Relaxed structures from a DFT study of the aqueous oxidation of the In-As bond of In(OH)2(H2O)-AsH2 (a cluster model of InAs) by Cl2; 3 further explicit waters, multistep oxidation

They can include metastable forms and fragments. Learned potentials proposed many of the starting structures.

The reactants' complex (1 As, 2 Cl, 12 H, 1 In and 6 O atoms, singlet), relaxed in B3LYP-D4 in a continuum of water:
22
pbc="F F F"
O 1.842 -0.116 0.89
In 0.151 -1.344 0.976
O -0.679 -0.581 -1.004
O -0.809 1.99 -1.016
As 0.163 -3.931 0.912
Cl 1.057 -1.077 -2.872
Cl 2.458 -1.455 -4.328
O 1.874 2.085 -0.573
O -1.002 -0.144 2.242
O -1.798 2.268 1.512
H 2.622 -0.647 0.669
H -0.793 0.437 -1.04
H -1.529 -0.976 -1.259
H 0.16 2.151 -0.881
H -1.279 -3.954 0.406
H 0.731 -3.92 -0.506
H 1.892 1.258 0
H 2.186 2.801 -0.001
H -1.217 2.177 -0.132
H -1.723 -0.664 2.629
H -2.765 2.296 1.566
H -1.542 1.343 1.813

The products' complex (1 As, 2 Cl, 12 H, 1 In and 6 O atoms, singlet), relaxed in B3LYP-D4 in a continuum of water:
22
pbc="F F F"
O -1.595 -1.849 -1.113
In -1.785 0.201 -0.119
O -1.842 2.342 0.739
O -0.138 0.819 -1.219
As 2.405 0.133 1.36
Cl -4.057 0.4 -0.905
Cl -1.474 -0.701 2.1
O 0.657 3.028 0.075
O 1.969 -0.56 -0.298
O 0.718 -2.91 -0.428
H -2.304 -2.47 -0.878
H -2.087 2.398 1.677
H -0.266 0.67 -2.168
H -0.924 2.729 0.657
H 3.897 -0.17 1.224
H 2.155 -1.157 2.144
H 1.29 2.678 0.724
H 1.267 -2.078 -0.359
H 1.214 -0.02 -0.665
H 0.499 2.262 -0.539
H 1.132 -3.433 -1.132
H -0.729 -2.309 -0.876

An intermediate (1 As, 2 Cl, 12 H, 1 In and 6 O atoms, singlet), relaxed in B3LYP-D4 in a continuum of water:
22
pbc="F F F"
O -1.882 -0.387 0.139
In -0.518 0.851 1.069
O -0.849 2.543 -0.35
O 1.495 0.873 0.638
As 0.191 -1.686 2.739
Cl 1.06 -3.254 1.375
Cl -1.285 2.024 3.037
O 0.126 1.982 -2.71
O 1.54 -0.142 -1.874
O -0.501 -1.997 -1.513
H -1.044 -1.426 -0.899
H -0.489 2.367 -1.281
H 1.964 0.309 1.273
H -1.786 2.774 -0.459
H -0.785 -2.62 3.432
H 1.281 -1.789 3.791
H 0.695 1.191 -2.488
H 0.739 2.658 -3.036
H 0.852 -0.847 -1.813
H 1.615 0.192 -0.941
H -0.105 -2.663 -0.929
H -2.31 -0.951 0.802
